Relaxed structures from a DFT study of SiFI2 adsorbed on Ni/Si-terminated NiSi(111)

They can include metastable forms and reference structures, such as a clean host or a free molecule. Learned potentials proposed many of the starting structures, and made any amorphous part.

A slab (FI2Ni42Si49), relaxed in rev-vdW-DF2 with the first 51 atoms held:
94
Lattice="12.2077 0 0 -3.6401 9.4845 0 0 0 25" pbc="T T F"
Si 10.925 0.632 6
Si 5.643 3.794 6
Si 0.36 6.955 6
Ni 10.224 2.833 6.214
Ni 4.942 5.995 6.214
Ni -0.341 9.156 6.214
Si 5.426 0.475 6.349
Si 0.144 3.637 6.349
Si 7.069 6.798 6.349
Si 1.746 1.488 6.425
Si 8.671 4.65 6.425
Si 3.389 7.811 6.425
Ni 3.874 2.291 6.56
Ni -1.409 5.453 6.56
Ni 5.516 8.614 6.56
Si 8.455 1.331 6.774
Si 3.172 4.492 6.774
Si -2.11 7.654 6.774
Ni 6.365 2.25 7.511
Ni 1.083 5.412 7.511
Ni 8.008 8.573 7.511
Ni -0.119 1.743 7.78
Ni 6.806 4.905 7.78
Ni 1.523 8.066 7.78
Si 9.998 2.662 8.517
Si 4.716 5.824 8.517
Si -0.567 8.985 8.517
Ni 2.372 1.702 8.731
Ni 9.297 4.863 8.731
Ni 4.015 8.025 8.731
Si 6.102 0.357 8.942
Si 4.499 2.505 8.866
Si 0.82 3.518 8.942
Si -0.783 5.667 8.866
Si 7.745 6.68 8.942
Si 6.142 8.828 8.866
Ni 8.229 1.16 9.077
Ni 2.947 4.321 9.077
Ni -2.336 7.483 9.077
Si 0.603 0.2 9.291
Si 7.528 3.361 9.291
Si 2.246 6.522 9.291
Ni 10.721 1.119 10.028
Ni 5.438 4.28 10.028
Ni 0.156 7.441 10.028
Ni 4.236 0.612 10.296
Ni -1.046 3.773 10.296
Ni 5.879 6.934 10.296
Si 2.147 1.531 11.033
Si 9.072 4.692 11.033
Si 3.789 7.854 11.033
Ni 6.722 0.559 11.238
Ni 1.443 3.718 11.23
Ni 8.351 6.889 11.251
Si 8.866 1.351 11.408
Si 3.58 4.513 11.411
Si -1.706 7.662 11.416
Si 6.814 8.71 11.449
Si 5.155 2.368 11.457
Ni 7.305 3.144 11.547
Si -0.11 5.53 11.489
Ni 0.384 0.005 11.582
Ni 2.029 6.326 11.585
Si -0.317 2.227 11.795
Si 6.615 5.368 11.8
Si 1.324 8.544 11.796
Ni 9.767 3.14 12.548
Ni -0.792 9.458 12.535
Ni 4.482 6.296 12.593
Ni -1.999 5.772 12.85
Ni 4.928 8.963 12.815
Ni 3.284 2.609 12.862
Si 6.559 0.258 13.644
Si 1.263 3.447 13.634
Si 8.203 6.61 13.639
Ni 5.732 2.486 13.662
Ni 0.43 5.681 13.723
Ni 7.383 8.835 13.675
Si 0.949 0.042 13.943
Si 7.854 3.187 13.887
Si 9.511 1.23 14.035
Ni -0.496 1.857 13.986
Si 4.187 4.391 13.992
Si 2.557 6.371 13.968
Si -1.072 7.562 14.045
Ni 1.134 8.182 13.99
Ni 6.394 5.041 14.073
Si 4.194 0.899 14.233
Si -1.098 4.072 14.249
Si 5.794 7.323 14.193
Si 6.515 5.205 16.245
I 5.124 7.506 16.798
F 5.808 4.215 17.303
I 8.764 5.649 17.252

A slab (FI2Ni42Si49), relaxed in rev-vdW-DF2 with the first 51 atoms held:
94
Lattice="12.2077 0 0 -3.6401 9.4845 0 0 0 25" pbc="T T F"
Si 10.925 0.632 6
Si 5.643 3.794 6
Si 0.36 6.955 6
Ni 10.224 2.833 6.214
Ni 4.942 5.995 6.214
Ni -0.341 9.156 6.214
Si 5.426 0.475 6.349
Si 0.144 3.637 6.349
Si 7.069 6.798 6.349
Si 1.746 1.488 6.425
Si 8.671 4.65 6.425
Si 3.389 7.811 6.425
Ni 3.874 2.291 6.56
Ni -1.409 5.453 6.56
Ni 5.516 8.614 6.56
Si 8.455 1.331 6.774
Si 3.172 4.492 6.774
Si -2.11 7.654 6.774
Ni 6.365 2.25 7.511
Ni 1.083 5.412 7.511
Ni 8.008 8.573 7.511
Ni -0.119 1.743 7.78
Ni 6.806 4.905 7.78
Ni 1.523 8.066 7.78
Si 9.998 2.662 8.517
Si 4.716 5.824 8.517
Si -0.567 8.985 8.517
Ni 2.372 1.702 8.731
Ni 9.297 4.863 8.731
Ni 4.015 8.025 8.731
Si 6.102 0.357 8.942
Si 4.499 2.505 8.866
Si 0.82 3.518 8.942
Si -0.783 5.667 8.866
Si 7.745 6.68 8.942
Si 6.142 8.828 8.866
Ni 8.229 1.16 9.077
Ni 2.947 4.321 9.077
Ni -2.336 7.483 9.077
Si 0.603 0.2 9.291
Si 7.528 3.361 9.291
Si 2.246 6.522 9.291
Ni 10.721 1.119 10.028
Ni 5.438 4.28 10.028
Ni 0.156 7.441 10.028
Ni 4.236 0.612 10.296
Ni -1.046 3.773 10.296
Ni 5.879 6.934 10.296
Si 2.147 1.531 11.033
Si 9.072 4.692 11.033
Si 3.789 7.854 11.033
Ni 6.726 0.557 11.231
Ni 8.362 6.884 11.241
Ni 1.424 3.726 11.263
Si 8.861 1.353 11.405
Si 3.576 4.498 11.419
Si -0.112 5.548 11.448
Si -1.7 7.673 11.406
Si 6.799 8.694 11.449
Si 5.17 2.367 11.493
Ni -3.258 9.469 11.545
Ni 7.31 3.164 11.582
Ni 2.026 6.328 11.582
Si -0.312 2.205 11.807
Si 6.607 5.382 11.797
Si 1.327 8.55 11.793
Ni 4.491 6.295 12.535
Ni -0.797 9.462 12.54
Ni 9.764 3.135 12.589
Ni -1.997 5.8 12.811
Ni 3.282 2.609 12.866
Ni 4.929 8.925 12.858
Si 6.552 0.279 13.637
Si 8.204 6.576 13.646
Ni 7.384 8.804 13.643
Ni 5.718 2.515 13.723
Si 1.264 3.44 13.651
Ni 0.457 5.672 13.676
Si 0.933 0.037 13.891
Si 2.591 6.361 13.941
Si 9.466 1.224 13.976
Si 7.843 3.215 13.963
Si 4.217 4.401 14.041
Ni 6.418 5.022 13.992
Si -1.056 7.555 14.03
Ni 1.148 8.174 13.983
Ni -0.533 1.884 14.088
Si 4.195 0.898 14.242
Si -1.135 4.163 14.195
Si 5.842 7.225 14.234
Si -0.713 1.947 16.272
I 10.287 4.351 16.766
F 0.593 2.164 17.198
I 10.115 0.336 17.587

A slab (FI2Ni42Si49), relaxed in rev-vdW-DF2 with the first 51 atoms held:
94
Lattice="12.2077 0 0 -3.6401 9.4845 0 0 0 25" pbc="T T F"
Si 10.925 0.632 6
Si 5.643 3.794 6
Si 0.36 6.955 6
Ni 10.224 2.833 6.214
Ni 4.942 5.995 6.214
Ni -0.341 9.156 6.214
Si 5.426 0.475 6.349
Si 0.144 3.637 6.349
Si 7.069 6.798 6.349
Si 1.746 1.488 6.425
Si 8.671 4.65 6.425
Si 3.389 7.811 6.425
Ni 3.874 2.291 6.56
Ni -1.409 5.453 6.56
Ni 5.516 8.614 6.56
Si 8.455 1.331 6.774
Si 3.172 4.492 6.774
Si -2.11 7.654 6.774
Ni 6.365 2.25 7.511
Ni 1.083 5.412 7.511
Ni 8.008 8.573 7.511
Ni -0.119 1.743 7.78
Ni 6.806 4.905 7.78
Ni 1.523 8.066 7.78
Si 9.998 2.662 8.517
Si 4.716 5.824 8.517
Si -0.567 8.985 8.517
Ni 2.372 1.702 8.731
Ni 9.297 4.863 8.731
Ni 4.015 8.025 8.731
Si 6.102 0.357 8.942
Si 4.499 2.505 8.866
Si 0.82 3.518 8.942
Si -0.783 5.667 8.866
Si 7.745 6.68 8.942
Si 6.142 8.828 8.866
Ni 8.229 1.16 9.077
Ni 2.947 4.321 9.077
Ni -2.336 7.483 9.077
Si 0.603 0.2 9.291
Si 7.528 3.361 9.291
Si 2.246 6.522 9.291
Ni 10.721 1.119 10.028
Ni 5.438 4.28 10.028
Ni 0.156 7.441 10.028
Ni 4.236 0.612 10.296
Ni -1.046 3.773 10.296
Ni 5.879 6.934 10.296
Si 2.147 1.531 11.033
Si 9.072 4.692 11.033
Si 3.789 7.854 11.033
Ni 1.438 3.716 11.23
Ni 8.364 6.881 11.229
Ni 6.708 0.563 11.256
Si 8.855 1.34 11.419
Si 3.574 4.518 11.406
Si -1.705 7.667 11.425
Si 5.168 2.382 11.456
Si -0.115 5.527 11.488
Si 6.81 8.69 11.502
Ni 0.384 0.007 11.581
Ni 7.305 3.169 11.578
Ni 2.02 6.332 11.576
Si -0.321 2.224 11.8
Si 6.608 5.39 11.794
Si 1.323 8.541 11.768
Ni 9.764 3.135 12.543
Ni 4.486 6.302 12.545
Ni -0.812 9.456 12.582
Ni 3.283 2.632 12.819
Ni -2.001 5.767 12.859
Ni 4.914 8.942 12.868
Si 1.283 3.435 13.649
Si 8.197 6.619 13.636
Si 6.522 0.287 13.667
Ni 5.722 2.531 13.672
Ni 0.448 5.672 13.712
Ni 7.359 8.852 13.729
Si 7.852 3.199 13.939
Si 2.583 6.347 13.936
Ni 1.143 8.161 13.942
Si 0.924 0.063 13.956
Si 9.487 1.244 14.039
Ni -0.513 1.869 13.992
Si 4.217 4.383 14.034
Ni 6.425 5.026 13.985
Si -1.067 7.542 14.022
Si 4.156 0.95 14.219
Si -1.081 4.069 14.234
Si 5.837 7.232 14.244
Si 3.824 1.048 16.543
F -0.848 9.434 17.119
I 2.908 3.246 17.251
I 5.997 0.64 17.641

A slab (FI2Ni42Si49), relaxed in rev-vdW-DF2 with the first 51 atoms held:
94
Lattice="12.2077 0 0 -3.6401 9.4845 0 0 0 25" pbc="T T F"
Si 10.925 0.632 6
Si 5.643 3.794 6
Si 0.36 6.955 6
Ni 10.224 2.833 6.214
Ni 4.942 5.995 6.214
Ni -0.341 9.156 6.214
Si 5.426 0.475 6.349
Si 0.144 3.637 6.349
Si 7.069 6.798 6.349
Si 1.746 1.488 6.425
Si 8.671 4.65 6.425
Si 3.389 7.811 6.425
Ni 3.874 2.291 6.56
Ni -1.409 5.453 6.56
Ni 5.516 8.614 6.56
Si 8.455 1.331 6.774
Si 3.172 4.492 6.774
Si -2.11 7.654 6.774
Ni 6.365 2.25 7.511
Ni 1.083 5.412 7.511
Ni 8.008 8.573 7.511
Ni -0.119 1.743 7.78
Ni 6.806 4.905 7.78
Ni 1.523 8.066 7.78
Si 9.998 2.662 8.517
Si 4.716 5.824 8.517
Si -0.567 8.985 8.517
Ni 2.372 1.702 8.731
Ni 9.297 4.863 8.731
Ni 4.015 8.025 8.731
Si 6.102 0.357 8.942
Si 4.499 2.505 8.866
Si 0.82 3.518 8.942
Si -0.783 5.667 8.866
Si 7.745 6.68 8.942
Si 6.142 8.828 8.866
Ni 8.229 1.16 9.077
Ni 2.947 4.321 9.077
Ni -2.336 7.483 9.077
Si 0.603 0.2 9.291
Si 7.528 3.361 9.291
Si 2.246 6.522 9.291
Ni 10.721 1.119 10.028
Ni 5.438 4.28 10.028
Ni 0.156 7.441 10.028
Ni 4.236 0.612 10.296
Ni -1.046 3.773 10.296
Ni 5.879 6.934 10.296
Si 2.147 1.531 11.033
Si 9.072 4.692 11.033
Si 3.789 7.854 11.033
Ni 1.441 3.717 11.23
Ni 8.367 6.884 11.223
Ni 6.7 0.559 11.265
Si 8.852 1.34 11.418
Si 5.165 2.385 11.448
Si 3.581 4.525 11.4
Si -1.704 7.68 11.418
Si -0.119 5.528 11.471
Ni 2.022 6.313 11.547
Si 6.808 8.689 11.503
Ni 0.382 0.008 11.579
Ni 7.305 3.171 11.581
Si -0.322 2.223 11.798
Si 6.613 5.393 11.793
Si 1.315 8.529 11.828
Ni 9.767 3.138 12.538
Ni 4.492 6.31 12.534
Ni -0.815 9.466 12.612
Ni 3.273 2.663 12.81
Ni -2.005 5.766 12.845
Ni 4.911 8.945 12.871
Si 6.518 0.315 13.648
Si 1.263 3.445 13.636
Si 8.196 6.639 13.628
Ni 5.731 2.551 13.663
Ni 0.445 5.678 13.689
Ni 7.348 8.864 13.732
Si 7.866 3.221 13.942
Si 2.577 6.366 13.886
Si 0.905 0.078 13.956
Si 9.48 1.255 14.04
Ni -0.523 1.884 13.992
Si 4.23 4.415 14.025
Ni 6.436 5.043 13.985
Si -1.087 7.533 13.988
Ni 1.135 8.214 14.065
Si 4.118 1.048 14.207
Si -1.095 4.083 14.241
Si 5.831 7.24 14.254
Si 3.687 0.988 16.506
F 2.178 0.678 16.979
I 1.329 8.367 17.04
I 4.446 2.914 17.831
